Relaxed point defects in HC2Si2 (P3m1)

Each is one defect in a periodic cell, named by the atoms that it adds and removes. Nearby atoms may have rearranged, and its site needn't be the most stable one. Unless it was free, the lattice is the bulk crystal's, which may come from another functional.

One C vacancy (C95H48Si96, charge +2), relaxed in r2SCAN+rVV10:
239
Lattice="13.873 -2.6699 0 4.6243 13.3493 0 6.1658 -5.3397 12.3939" pbc="T T T"
H 3.062 -0.024 0.082
H 6.159 0.001 0.091
H 9.243 0 0.093
H 12.358 -0.009 0.083
H 1.512 2.662 0.082
H 4.624 2.67 0.092
H 7.705 2.669 0.092
H 10.789 2.663 0.091
H 13.872 2.669 0.092
H 3.081 5.333 0.09
H 6.164 5.338 0.091
H 9.245 5.338 0.091
H 12.33 5.339 0.091
H 15.416 5.341 0.09
H 4.622 8.005 0.092
H 7.701 8.012 0.09
H 10.788 8.009 0.09
H 13.87 8.008 0.091
H 16.941 8.037 0.082
H 6.174 10.709 0.081
H 9.25 10.68 0.091
H 12.334 10.681 0.09
H 15.431 10.653 0.083
C 3.057 0.014 1.183
C 6.156 0.004 1.194
C 9.242 0 1.197
C 12.33 -0.032 1.183
C 15.414 -0.03 1.183
C 4.624 2.67 1.196
C 7.705 2.67 1.196
C 10.789 2.662 1.195
C 13.873 2.667 1.196
C 3.081 5.33 1.194
C 6.164 5.339 1.195
C 9.246 5.339 1.195
C 12.331 5.339 1.195
C 15.418 5.342 1.194
C 4.621 8.005 1.195
C 7.7 8.013 1.193
C 10.789 8.01 1.194
C 13.875 8.011 1.195
C 16.98 8.024 1.182
C 6.139 10.696 1.181
C 9.247 10.682 1.194
C 12.335 10.683 1.193
C 15.437 10.693 1.183
H 13.894 -2.648 1.471
Si 4.637 -0.898 1.781
Si 7.701 -0.889 1.778
Si 10.771 -0.88 1.783
Si 3.099 1.789 1.784
Si 6.168 1.784 1.777
Si 9.242 1.783 1.776
Si 12.33 1.796 1.781
Si 15.413 1.794 1.781
Si 7.706 4.45 1.775
Si 16.953 4.445 1.776
Si 4.628 4.451 1.776
Si 10.789 4.452 1.776
Si 13.868 4.455 1.778
Si 6.165 7.114 1.775
Si 9.25 7.119 1.775
Si 12.325 7.116 1.777
Si 15.397 7.11 1.781
Si 4.624 9.768 1.782
Si 7.722 9.78 1.78
Si 10.792 9.783 1.777
Si 13.855 9.78 1.782
Si 13.873 -0.74 1.858
Si 16.808 9.706 1.863
Si 6.301 12.383 1.859
C 12.342 -3.553 3.682
C 15.404 -3.554 3.682
C 4.62 -0.886 3.669
C 7.703 -0.886 3.67
C 10.788 -0.888 3.668
C 13.873 -0.901 3.682
C 3.084 1.781 3.669
C 6.166 1.782 3.67
C 9.247 1.782 3.669
C 12.331 1.777 3.669
C 15.416 1.774 3.669
C 4.626 4.449 3.67
C 10.789 4.449 3.671
C 13.875 4.449 3.672
C 16.958 4.445 3.669
C 7.707 4.45 3.67
C 6.167 7.118 3.669
C 9.247 7.12 3.67
C 12.333 7.12 3.672
C 15.42 7.121 3.67
C 18.498 7.118 3.667
C 7.704 9.791 3.668
C 10.79 9.792 3.671
C 13.876 9.794 3.67
Si 3.106 -1.794 4.309
Si 6.168 -1.779 4.294
Si 9.238 -1.774 4.296
Si 12.312 -1.767 4.311
Si 15.433 -1.769 4.312
Si 4.633 0.896 4.298
Si 7.706 0.895 4.295
Si 10.781 0.898 4.296
Si 13.873 0.917 4.308
Si 16.965 0.896 4.298
Si 6.169 3.562 4.295
Si 9.246 3.563 4.293
Si 12.328 3.566 4.292
Si 15.416 3.562 4.293
Si 18.501 3.557 4.294
Si 7.708 6.227 4.293
Si 10.788 6.229 4.29
Si 13.869 6.227 4.292
Si 16.956 6.218 4.295
Si 6.168 8.888 4.296
Si 9.252 8.894 4.292
Si 12.326 8.897 4.292
Si 15.39 8.886 4.309
Si 18.498 8.877 4.31
C 13.874 -4.451 6.188
C 16.954 -4.448 6.189
C 6.164 -1.776 6.185
C 9.248 -1.778 6.186
C 12.332 -1.779 6.188
C 15.416 -1.78 6.189
C 4.623 0.891 6.187
C 7.707 0.892 6.187
C 10.791 0.89 6.186
C 13.874 0.887 6.189
C 16.957 0.889 6.187
C 6.167 3.561 6.187
C 9.25 3.562 6.187
C 12.333 3.559 6.184
C 15.417 3.556 6.184
C 18.5 3.558 6.187
C 7.709 6.23 6.187
C 10.792 6.23 6.184
C 13.877 6.229 6.184
C 16.959 6.229 6.185
C 20.041 6.23 6.186
C 9.248 8.901 6.183
C 12.334 8.903 6.183
C 15.418 8.901 6.189
Si 4.629 -2.672 6.807
Si 7.704 -2.667 6.805
Si 10.786 -2.667 6.81
Si 13.874 -2.67 6.81
Si 16.961 -2.668 6.813
Si 6.168 0.004 6.807
Si 9.246 0.004 6.806
Si 12.328 0.004 6.811
Si 15.419 0.003 6.813
Si 18.502 0.003 6.809
Si 7.708 2.673 6.807
Si 10.789 2.673 6.805
Si 13.874 2.675 6.806
Si 16.96 2.67 6.808
Si 20.042 2.67 6.807
Si 9.25 5.341 6.805
Si 12.332 5.34 6.802
Si 15.417 5.336 6.804
Si 18.5 5.335 6.806
Si 7.709 8.007 6.806
Si 10.791 8.01 6.8
Si 13.869 8.007 6.805
Si 16.957 8.004 6.81
Si 20.041 8.004 6.812
C 15.417 -5.338 8.704
C 18.499 -5.338 8.702
C 7.708 -2.669 8.701
C 10.792 -2.67 8.702
C 13.875 -2.669 8.7
C 16.957 -2.669 8.705
C 6.167 0.002 8.703
C 9.251 0.001 8.701
C 12.334 0.001 8.703
C 15.416 0.001 8.704
C 18.499 0.001 8.703
C 7.709 2.672 8.703
C 10.793 2.671 8.701
C 13.875 2.669 8.699
C 16.958 2.669 8.702
C 20.041 2.671 8.703
C 9.252 5.343 8.703
C 12.335 5.341 8.699
C 15.417 5.34 8.699
C 18.5 5.341 8.702
C 21.584 5.342 8.703
C 10.793 8.011 8.694
C 13.875 8.011 8.699
C 16.958 8.011 8.702
Si 16.959 -6.229 9.307
Si 6.167 -3.561 9.303
Si 9.249 -3.559 9.304
Si 12.334 -3.559 9.308
Si 15.416 -3.558 9.31
Si 18.5 -3.558 9.308
Si 7.708 -0.888 9.304
Si 10.791 -0.888 9.307
Si 13.875 -0.889 9.31
Si 16.959 -0.888 9.311
Si 20.041 -0.887 9.308
Si 9.25 1.783 9.306
Si 12.333 1.783 9.307
Si 15.417 1.782 9.309
Si 18.501 1.781 9.308
Si 13.875 4.45 9.302
Si 16.959 4.449 9.306
Si 7.71 4.452 9.306
Si 10.793 4.451 9.304
Si 20.042 4.45 9.306
Si 9.254 7.122 9.304
Si 12.331 7.121 9.301
Si 15.416 7.119 9.304
Si 18.5 7.119 9.307
H 13.875 -6.226 10.804
H 16.957 -6.226 10.805
H 6.166 -3.575 10.805
H 9.253 -3.558 10.802
H 12.335 -3.558 10.802
H 15.416 -3.558 10.805
H 18.5 -3.56 10.806
H 7.709 -0.89 10.802
H 10.793 -0.889 10.802
H 13.876 -0.89 10.804
H 16.958 -0.888 10.807
H 20.042 -0.888 10.805
H 9.252 1.783 10.803
H 12.334 1.783 10.803
H 15.416 1.783 10.805
H 18.501 1.784 10.805
H 21.585 1.786 10.804
H 10.794 4.453 10.802
H 13.874 4.455 10.801
H 16.958 4.455 10.803
H 20.044 4.455 10.803
H 23.138 4.461 10.806
H 12.325 7.129 10.803
H 15.415 7.123 10.801

One interstitial H atom (C96H49Si96, charge +1), loosely relaxed in r2SCAN+rVV10:
241
Lattice="13.873 -2.6699 0 4.6243 13.3493 0 6.1658 -5.3397 12.3939" pbc="T T T"
H 3.104 0.005 0.094
H 6.169 0.003 0.101
H 9.243 0.003 0.099
H 12.338 0.01 0.098
H 1.528 2.68 0.099
H 4.626 2.673 0.101
H 7.705 2.673 0.102
H 10.785 2.67 0.098
H 13.87 2.671 0.1
H 3.083 5.341 0.099
H 6.164 5.342 0.103
H 9.245 5.34 0.1
H 12.328 5.339 0.1
H 15.411 5.339 0.1
H 4.623 8.013 0.1
H 7.706 8.009 0.101
H 10.786 8.009 0.1
H 13.867 8.008 0.1
H 16.936 8.009 0.105
H 6.179 10.68 0.106
H 9.247 10.679 0.101
H 12.322 10.681 0.099
H 15.386 10.686 0.091
H 4.616 12.552 0.162
H 13.88 -1.948 0.312
C 13.872 -2.794 1.046
C 3.098 0.011 1.197
C 6.168 0.005 1.204
C 9.246 0.005 1.202
C 12.323 -0.008 1.201
C 15.417 -0.006 1.202
C 4.623 2.674 1.204
C 7.705 2.673 1.206
C 10.786 2.667 1.201
C 13.87 2.667 1.204
C 3.083 5.339 1.203
C 6.163 5.343 1.207
C 9.246 5.339 1.204
C 12.328 5.338 1.203
C 15.413 5.339 1.203
C 4.622 8.016 1.203
C 7.704 8.01 1.204
C 10.786 8.01 1.204
C 13.869 8.01 1.204
C 16.949 8.013 1.209
C 6.167 10.682 1.211
C 9.245 10.682 1.205
C 12.324 10.683 1.203
C 15.393 10.691 1.194
Si 1.604 -0.901 1.788
Si 4.64 -0.891 1.783
Si 7.705 -0.888 1.781
Si 10.767 -0.888 1.788
Si 13.87 -0.754 1.837
Si 3.101 1.783 1.789
Si 6.167 1.783 1.782
Si 9.242 1.784 1.782
Si 12.323 1.799 1.787
Si 15.418 1.8 1.788
Si 4.627 4.454 1.783
Si 7.705 4.453 1.781
Si 10.785 4.453 1.779
Si 13.869 4.454 1.78
Si 16.955 4.454 1.78
Si 6.164 7.122 1.781
Si 9.247 7.119 1.779
Si 12.325 7.119 1.779
Si 15.403 7.114 1.785
Si 4.622 9.788 1.788
Si 7.713 9.782 1.785
Si 10.785 9.788 1.78
Si 13.852 9.787 1.781
Si 16.887 9.78 1.787
C 12.33 -3.553 3.664
C 15.414 -3.553 3.666
C 4.627 -0.888 3.676
C 7.707 -0.889 3.676
C 10.785 -0.888 3.676
C 13.872 -0.909 3.671
C 3.087 1.783 3.676
C 6.167 1.782 3.677
C 9.249 1.781 3.677
C 12.33 1.782 3.676
C 15.414 1.784 3.677
C 4.623 4.452 3.678
C 7.706 4.451 3.677
C 10.788 4.45 3.675
C 13.871 4.45 3.675
C 16.955 4.454 3.675
C 6.164 7.123 3.677
C 9.246 7.12 3.676
C 12.329 7.12 3.675
C 15.411 7.119 3.677
C 18.496 7.123 3.677
C 7.707 9.79 3.678
C 10.788 9.79 3.676
C 13.868 9.79 3.674
Si 3.092 -1.785 4.296
Si 6.168 -1.782 4.297
Si 9.24 -1.782 4.299
Si 12.309 -1.784 4.302
Si 15.435 -1.784 4.302
Si 4.632 0.89 4.299
Si 7.707 0.891 4.297
Si 10.785 0.894 4.299
Si 13.872 0.911 4.301
Si 16.959 0.895 4.298
Si 6.166 3.562 4.296
Si 9.246 3.563 4.296
Si 12.328 3.568 4.299
Si 15.414 3.569 4.299
Si 18.497 3.563 4.296
Si 7.705 6.231 4.295
Si 10.787 6.231 4.295
Si 13.867 6.23 4.298
Si 16.953 6.232 4.298
Si 6.166 8.899 4.297
Si 9.249 8.897 4.297
Si 12.326 8.897 4.296
Si 15.403 8.895 4.295
Si 18.496 8.898 4.291
C 13.873 -4.447 6.182
C 16.957 -4.449 6.188
C 6.167 -1.78 6.192
C 9.248 -1.781 6.192
C 12.33 -1.78 6.187
C 15.416 -1.78 6.187
C 4.627 0.89 6.192
C 7.708 0.89 6.192
C 10.79 0.891 6.191
C 13.873 0.887 6.185
C 16.957 0.891 6.19
C 6.166 3.56 6.192
C 9.249 3.56 6.191
C 12.332 3.56 6.192
C 15.415 3.562 6.192
C 18.497 3.561 6.191
C 7.707 6.23 6.191
C 10.79 6.229 6.19
C 13.872 6.229 6.192
C 16.956 6.231 6.191
C 20.039 6.231 6.191
C 9.249 8.899 6.192
C 12.331 8.898 6.191
C 15.415 8.9 6.187
Si 4.627 -2.672 6.807
Si 7.706 -2.672 6.809
Si 10.787 -2.672 6.81
Si 13.873 -2.67 6.805
Si 16.96 -2.671 6.809
Si 6.168 -0.001 6.81
Si 9.248 0 6.811
Si 12.329 0 6.808
Si 15.417 0 6.807
Si 18.499 0.001 6.81
Si 7.707 2.67 6.809
Si 10.789 2.671 6.81
Si 13.873 2.673 6.809
Si 16.957 2.672 6.81
Si 20.038 2.67 6.809
Si 9.248 5.34 6.807
Si 12.33 5.341 6.81
Si 15.414 5.342 6.811
Si 18.497 5.34 6.81
Si 7.707 8.009 6.808
Si 10.79 8.008 6.806
Si 13.871 8.008 6.808
Si 16.956 8.01 6.806
Si 20.039 8.01 6.806
C 15.416 -5.339 8.702
C 18.5 -5.34 8.707
C 7.708 -2.671 8.708
C 10.79 -2.67 8.705
C 13.874 -2.67 8.699
C 16.959 -2.67 8.704
C 6.168 0 8.707
C 9.25 0 8.707
C 12.332 0 8.701
C 15.417 0 8.701
C 18.5 0 8.706
C 7.71 2.671 8.707
C 10.792 2.671 8.707
C 13.875 2.67 8.704
C 16.958 2.671 8.705
C 20.041 2.671 8.706
C 9.25 5.341 8.706
C 12.333 5.341 8.707
C 15.416 5.341 8.707
C 18.499 5.341 8.706
C 21.582 5.34 8.707
C 10.792 8.009 8.705
C 13.874 8.01 8.707
C 16.958 8.01 8.702
Si 16.956 -6.229 9.307
Si 6.167 -3.561 9.302
Si 9.25 -3.56 9.309
Si 12.333 -3.559 9.307
Si 15.416 -3.559 9.307
Si 18.5 -3.559 9.309
Si 7.709 -0.889 9.311
Si 10.791 -0.89 9.31
Si 13.874 -0.889 9.305
Si 16.958 -0.889 9.309
Si 20.041 -0.889 9.311
Si 9.25 1.781 9.312
Si 12.333 1.78 9.309
Si 15.417 1.78 9.308
Si 18.499 1.781 9.31
Si 20.04 4.45 9.31
Si 7.708 4.45 9.31
Si 10.791 4.451 9.31
Si 13.875 4.451 9.31
Si 16.958 4.451 9.311
Si 9.25 7.119 9.304
Si 12.333 7.12 9.305
Si 15.417 7.12 9.309
Si 18.499 7.121 9.309
H 13.875 -6.225 10.806
H 16.958 -6.225 10.804
H 6.167 -3.567 10.804
H 9.251 -3.559 10.806
H 12.334 -3.559 10.806
H 15.416 -3.557 10.805
H 18.499 -3.558 10.807
H 7.708 -0.89 10.809
H 10.792 -0.89 10.808
H 13.874 -0.891 10.804
H 16.958 -0.889 10.807
H 20.043 -0.889 10.809
H 9.252 1.782 10.809
H 12.336 1.78 10.807
H 15.416 1.781 10.806
H 18.501 1.782 10.808
H 21.585 1.783 10.808
H 13.876 4.447 10.807
H 10.795 4.458 10.808
H 16.958 4.453 10.808
H 20.041 4.452 10.808
H 23.131 4.454 10.803
H 12.333 7.124 10.804
H 15.42 7.122 10.807

One interstitial H atom (C96H49Si96, charge -1), relaxed in r2SCAN+rVV10:
241
Lattice="13.873 -2.6699 0 4.6243 13.3493 0 6.1658 -5.3397 12.3939" pbc="T T T"
H 13.871 -2.67 0.11
H 3.079 -0.001 0.109
H 6.165 -0.002 0.104
H 9.247 0.002 0.108
H 12.33 -0.005 0.108
H 1.538 2.667 0.109
H 4.619 2.668 0.108
H 7.717 2.675 0.099
H 10.775 2.674 0.099
H 13.87 2.671 0.104
H 3.081 5.337 0.106
H 6.166 5.335 0.108
H 9.246 5.325 0.099
H 12.326 5.337 0.107
H 15.41 5.338 0.105
H 4.622 8.008 0.106
H 7.702 8.007 0.104
H 10.789 8.006 0.104
H 13.868 8.007 0.105
H 16.952 8.008 0.106
H 6.162 10.681 0.109
H 9.246 10.677 0.105
H 12.329 10.679 0.105
H 15.411 10.679 0.106
C 13.871 -2.671 1.214
C 3.08 -0.001 1.213
C 6.163 -0.002 1.208
C 9.247 -0.002 1.211
C 12.33 -0.002 1.211
C 15.411 -0.002 1.213
C 4.62 2.668 1.211
C 7.706 2.668 1.203
C 10.787 2.668 1.203
C 13.87 2.669 1.208
C 3.08 5.338 1.209
C 6.162 5.338 1.211
C 9.246 5.337 1.203
C 12.329 5.339 1.21
C 15.411 5.339 1.209
C 4.621 8.009 1.21
C 7.703 8.008 1.208
C 10.787 8.008 1.207
C 13.87 8.008 1.208
C 16.953 8.009 1.21
C 6.163 10.68 1.213
C 9.246 10.678 1.209
C 12.329 10.678 1.208
C 15.412 10.678 1.209
Si 1.539 -0.89 1.793
Si 4.622 -0.891 1.787
Si 7.705 -0.891 1.784
Si 10.787 -0.891 1.786
Si 13.87 -0.891 1.792
Si 3.079 1.779 1.791
Si 6.165 1.779 1.781
Si 9.246 1.779 1.782
Si 12.327 1.78 1.782
Si 15.411 1.779 1.787
Si 4.622 4.449 1.786
Si 7.705 4.447 1.781
Si 10.786 4.447 1.78
Si 13.869 4.449 1.784
Si 16.952 4.449 1.784
Si 6.163 7.117 1.785
Si 9.245 7.116 1.779
Si 12.328 7.117 1.783
Si 15.411 7.119 1.784
Si 4.621 9.789 1.787
Si 7.704 9.788 1.786
Si 10.787 9.787 1.783
Si 13.87 9.788 1.783
Si 16.953 9.789 1.788
C 12.331 -3.559 3.682
C 15.413 -3.558 3.687
C 4.622 -0.89 3.681
C 7.706 -0.891 3.679
C 10.789 -0.891 3.681
C 13.873 -0.891 3.687
C 3.08 1.779 3.686
C 6.164 1.779 3.677
C 9.248 1.779 3.678
C 12.33 1.78 3.678
C 15.413 1.779 3.681
C 4.622 4.449 3.681
C 7.705 4.449 3.678
C 10.788 4.449 3.678
C 13.871 4.45 3.679
C 16.954 4.45 3.679
C 6.164 7.121 3.68
C 9.247 7.118 3.676
C 12.33 7.119 3.679
C 15.413 7.12 3.679
C 18.496 7.12 3.681
C 7.706 9.789 3.68
C 10.789 9.789 3.678
C 13.871 9.789 3.679
Si 3.08 -1.78 4.306
Si 6.163 -1.78 4.298
Si 9.247 -1.78 4.299
Si 12.331 -1.779 4.307
Si 15.413 -1.78 4.319
Si 4.622 0.89 4.305
Si 7.706 0.89 4.297
Si 10.79 0.889 4.3
Si 13.871 0.889 4.305
Si 16.954 0.888 4.306
Si 6.162 3.558 4.3
Si 9.246 3.559 4.296
Si 12.329 3.559 4.297
Si 15.412 3.559 4.298
Si 18.496 3.559 4.299
Si 7.705 6.228 4.296
Si 10.787 6.228 4.295
Si 13.871 6.229 4.297
Si 16.954 6.23 4.299
Si 6.164 8.901 4.302
Si 9.247 8.898 4.297
Si 12.33 8.899 4.297
Si 15.413 8.9 4.299
Si 18.497 8.9 4.307
C 13.871 -4.451 6.196
C 16.957 -4.452 6.194
C 6.166 -1.782 6.192
C 9.247 -1.78 6.192
C 12.33 -1.782 6.196
C 15.414 -1.781 6.216
C 4.625 0.887 6.193
C 7.708 0.89 6.191
C 10.791 0.889 6.191
C 13.873 0.891 6.195
C 16.955 0.89 6.194
C 6.162 3.557 6.191
C 9.247 3.559 6.191
C 12.33 3.56 6.191
C 15.414 3.56 6.192
C 18.498 3.559 6.192
C 7.707 6.228 6.191
C 10.789 6.228 6.191
C 13.872 6.229 6.192
C 16.955 6.228 6.192
C 20.039 6.231 6.192
C 9.249 8.896 6.191
C 12.331 8.898 6.192
C 15.412 8.898 6.192
Si 4.623 -2.671 6.812
Si 7.706 -2.67 6.81
Si 10.79 -2.67 6.813
Si 13.869 -2.674 6.837
Si 16.961 -2.674 6.835
Si 6.164 0 6.812
Si 9.25 0.001 6.81
Si 12.337 -0.004 6.826
Si 15.414 0.004 6.836
Si 18.489 -0.006 6.828
Si 7.703 2.67 6.811
Si 10.789 2.667 6.81
Si 13.872 2.668 6.812
Si 16.956 2.668 6.813
Si 20.037 2.665 6.81
Si 9.247 5.338 6.809
Si 12.33 5.338 6.809
Si 15.414 5.338 6.81
Si 18.5 5.34 6.81
Si 7.704 8.009 6.81
Si 10.789 8.008 6.809
Si 13.873 8.009 6.81
Si 16.956 8.009 6.813
Si 20.039 8.017 6.828
C 15.416 -5.314 8.705
C 18.503 -5.348 8.705
C 7.707 -2.671 8.706
C 10.784 -2.67 8.707
C 13.846 -2.685 8.721
C 16.989 -2.69 8.715
C 6.176 -0.002 8.705
C 9.255 0.001 8.705
C 12.353 -0.011 8.703
C 15.414 0.034 8.719
C 18.474 -0.014 8.702
C 7.703 2.669 8.706
C 10.791 2.667 8.705
C 13.869 2.677 8.706
C 16.96 2.678 8.705
C 20.036 2.666 8.705
C 9.249 5.339 8.706
C 12.33 5.34 8.706
C 15.414 5.339 8.706
C 18.501 5.344 8.704
C 21.579 5.341 8.705
C 10.791 8.006 8.705
C 13.872 8.009 8.707
C 16.953 8.003 8.706
Si 16.94 -6.214 9.303
Si 6.164 -3.562 9.307
Si 9.249 -3.557 9.308
Si 12.323 -3.566 9.312
Si 18.511 -3.566 9.31
Si 7.714 -0.886 9.307
Si 10.812 -0.883 9.303
Si 20.015 -0.885 9.304
Si 9.246 1.78 9.307
Si 12.337 1.759 9.303
Si 15.416 1.793 9.311
Si 18.49 1.756 9.303
Si 7.704 4.448 9.308
Si 10.79 4.445 9.308
Si 13.872 4.449 9.307
Si 20.038 4.448 9.306
Si 16.963 4.453 9.307
Si 9.244 7.122 9.308
Si 12.331 7.119 9.307
Si 15.417 7.118 9.308
Si 18.515 7.136 9.303
Si 15.419 -3.477 9.414
Si 13.938 -0.926 9.407
Si 16.882 -0.936 9.416
H 15.432 -1.784 10.302
H 13.872 -6.228 10.801
H 16.962 -6.231 10.801
H 6.172 -3.566 10.805
H 9.244 -3.562 10.806
H 12.292 -3.582 10.81
H 18.544 -3.584 10.808
H 7.719 -0.89 10.805
H 10.791 -0.89 10.802
H 20.039 -0.891 10.802
H 9.251 1.78 10.804
H 12.332 1.785 10.801
H 15.417 1.834 10.808
H 18.496 1.781 10.801
H 21.582 1.781 10.805
H 10.791 4.45 10.805
H 13.87 4.459 10.805
H 16.96 4.46 10.804
H 20.04 4.453 10.803
H 23.122 4.452 10.805
H 12.33 7.12 10.805
H 15.41 7.118 10.806
H 15.426 -3.841 10.865
H 13.641 -0.751 10.861
H 17.212 -0.75 10.864

One H vacancy (C96H47Si96, charge -1), relaxed in r2SCAN+rVV10:
239
Lattice="13.873 -2.6699 0 4.6243 13.3493 0 6.1658 -5.3397 12.3939" pbc="T T T"
H 13.871 -2.672 0.111
H 3.082 -0.003 0.107
H 6.165 -0.001 0.107
H 9.244 -0.002 0.108
H 12.328 -0.002 0.11
H 1.539 2.669 0.109
H 4.628 2.67 0.104
H 7.701 2.703 0.102
H 10.782 2.672 0.106
H 13.871 2.67 0.107
H 3.081 5.339 0.106
H 6.199 5.32 0.098
H 9.216 5.323 0.103
H 12.328 5.339 0.107
H 15.412 5.338 0.108
H 4.622 8.004 0.104
H 7.706 8.002 0.104
H 10.787 8.007 0.107
H 13.87 8.008 0.108
H 16.952 8.008 0.109
H 6.164 10.677 0.108
H 9.247 10.678 0.107
H 12.328 10.678 0.107
H 15.41 10.677 0.108
C 13.871 -2.671 1.214
C 3.081 -0.002 1.211
C 6.164 -0.001 1.21
C 9.247 -0.001 1.211
C 12.329 -0.001 1.213
C 15.412 -0.002 1.213
C 4.622 2.668 1.208
C 7.704 2.671 1.207
C 10.788 2.668 1.209
C 13.871 2.669 1.21
C 3.08 5.337 1.209
C 6.167 5.337 1.204
C 9.245 5.338 1.208
C 12.329 5.339 1.21
C 15.412 5.339 1.211
C 4.622 8.007 1.208
C 7.706 8.009 1.208
C 10.788 8.009 1.21
C 13.87 8.009 1.212
C 16.954 8.009 1.212
C 6.163 10.679 1.211
C 9.246 10.679 1.21
C 12.329 10.678 1.211
C 15.412 10.678 1.212
Si 1.54 -0.891 1.789
Si 4.623 -0.89 1.786
Si 7.705 -0.89 1.786
Si 10.787 -0.891 1.789
Si 13.871 -0.89 1.793
Si 3.082 1.779 1.787
Si 6.166 1.782 1.781
Si 9.242 1.783 1.781
Si 12.328 1.78 1.788
Si 15.412 1.779 1.788
Si 7.705 4.449 1.781
Si 10.784 4.45 1.781
Si 13.87 4.449 1.786
Si 16.954 4.447 1.784
Si 4.628 4.45 1.779
Si 6.165 7.114 1.778
Si 9.245 7.114 1.781
Si 12.328 7.118 1.786
Si 15.412 7.118 1.787
Si 4.623 9.785 1.785
Si 7.705 9.786 1.784
Si 10.787 9.787 1.786
Si 13.87 9.789 1.787
Si 16.953 9.789 1.79
C 12.331 -3.56 3.684
C 15.414 -3.56 3.683
C 4.624 -0.89 3.681
C 7.707 -0.889 3.682
C 10.789 -0.89 3.683
C 13.872 -0.89 3.686
C 3.081 1.78 3.681
C 6.164 1.781 3.679
C 9.246 1.781 3.677
C 12.331 1.78 3.682
C 15.413 1.779 3.682
C 4.624 4.45 3.675
C 13.872 4.45 3.681
C 16.955 4.448 3.68
C 7.706 4.451 3.681
C 10.789 4.45 3.68
C 6.166 7.118 3.677
C 9.249 7.12 3.68
C 12.331 7.12 3.681
C 15.415 7.12 3.682
C 18.497 7.118 3.678
C 7.707 9.79 3.681
C 10.79 9.79 3.681
C 13.872 9.79 3.682
Si 3.082 -1.779 4.302
Si 6.165 -1.779 4.299
Si 9.249 -1.779 4.303
Si 12.331 -1.779 4.311
Si 15.413 -1.779 4.311
Si 4.622 0.891 4.301
Si 7.706 0.892 4.298
Si 10.788 0.892 4.302
Si 13.872 0.889 4.31
Si 16.956 0.89 4.301
Si 6.165 3.561 4.296
Si 9.246 3.56 4.297
Si 12.33 3.559 4.301
Si 15.413 3.558 4.301
Si 18.497 3.558 4.296
Si 7.706 6.229 4.296
Si 10.789 6.229 4.298
Si 13.873 6.229 4.3
Si 16.956 6.228 4.299
Si 6.165 8.897 4.297
Si 9.248 8.899 4.298
Si 12.331 8.9 4.3
Si 15.415 8.901 4.303
Si 18.497 8.898 4.304
C 13.874 -4.451 6.19
C 16.956 -4.449 6.196
C 6.166 -1.779 6.195
C 9.25 -1.78 6.197
C 12.332 -1.781 6.198
C 15.415 -1.781 6.198
C 4.623 0.89 6.195
C 7.706 0.892 6.193
C 10.79 0.89 6.189
C 13.873 0.889 6.198
C 16.956 0.889 6.188
C 6.165 3.561 6.191
C 9.248 3.561 6.193
C 12.333 3.559 6.196
C 15.415 3.557 6.195
C 18.499 3.557 6.191
C 7.709 6.23 6.193
C 10.792 6.23 6.195
C 13.875 6.229 6.195
C 16.958 6.227 6.193
C 20.04 6.227 6.192
C 9.25 8.9 6.194
C 12.333 8.9 6.195
C 15.416 8.899 6.197
Si 4.623 -2.668 6.812
Si 7.709 -2.668 6.812
Si 10.797 -2.667 6.821
Si 13.873 -2.662 6.839
Si 16.95 -2.666 6.821
Si 6.164 0.003 6.811
Si 9.252 0.003 6.812
Si 12.339 -0.005 6.839
Si 15.407 -0.005 6.839
Si 18.493 0.002 6.812
Si 7.706 2.671 6.809
Si 10.791 2.665 6.812
Si 13.873 2.661 6.821
Si 16.956 2.663 6.811
Si 20.04 2.67 6.809
Si 9.25 5.339 6.81
Si 12.333 5.337 6.812
Si 15.416 5.336 6.811
Si 18.499 5.337 6.809
Si 7.708 8.01 6.81
Si 10.792 8.01 6.811
Si 13.876 8.01 6.812
Si 16.961 8.01 6.812
Si 20.036 8.011 6.812
C 15.418 -5.342 8.706
C 18.499 -5.338 8.709
C 7.71 -2.668 8.709
C 10.795 -2.668 8.716
C 13.875 -2.674 8.706
C 16.953 -2.667 8.716
C 6.165 0.002 8.708
C 9.247 0.002 8.706
C 12.329 0.001 8.706
C 15.419 0.001 8.706
C 18.501 0.001 8.706
C 7.708 2.673 8.705
C 10.79 2.672 8.707
C 13.875 2.665 8.715
C 16.96 2.671 8.706
C 20.042 2.671 8.706
C 9.25 5.341 8.707
C 12.334 5.339 8.709
C 15.417 5.336 8.708
C 18.501 5.338 8.705
C 21.583 5.339 8.707
C 10.793 8.01 8.708
C 13.877 8.01 8.709
C 16.958 8.006 8.707
Si 16.954 -6.227 9.309
Si 6.169 -3.556 9.31
Si 9.258 -3.555 9.311
Si 12.352 -3.551 9.316
Si 15.397 -3.55 9.318
Si 18.491 -3.553 9.312
Si 7.71 -0.885 9.308
Si 10.808 -0.877 9.316
Si 16.94 -0.877 9.318
Si 20.037 -0.886 9.309
Si 9.252 1.78 9.308
Si 12.332 1.758 9.317
Si 15.418 1.758 9.317
Si 18.497 1.779 9.31
Si 10.792 4.446 9.309
Si 13.876 4.44 9.311
Si 16.959 4.445 9.308
Si 20.041 4.45 9.311
Si 7.709 4.45 9.311
Si 9.251 7.12 9.31
Si 12.337 7.119 9.309
Si 15.421 7.118 9.307
Si 18.5 7.121 9.308
Si 13.875 -0.89 9.551
H 13.877 -6.231 10.805
H 16.963 -6.231 10.807
H 6.169 -3.56 10.808
H 9.245 -3.561 10.809
H 12.336 -3.573 10.813
H 15.416 -3.574 10.814
H 18.506 -3.562 10.81
H 7.708 -0.89 10.806
H 10.78 -0.879 10.813
H 16.971 -0.879 10.814
H 20.046 -0.889 10.806
H 9.248 1.783 10.805
H 12.32 1.787 10.813
H 15.431 1.786 10.813
H 18.504 1.784 10.806
H 21.584 1.783 10.808
H 10.792 4.456 10.807
H 13.874 4.459 10.809
H 16.96 4.455 10.806
H 20.043 4.452 10.807
H 23.126 4.452 10.808
H 12.333 7.123 10.808
H 15.415 7.121 10.806
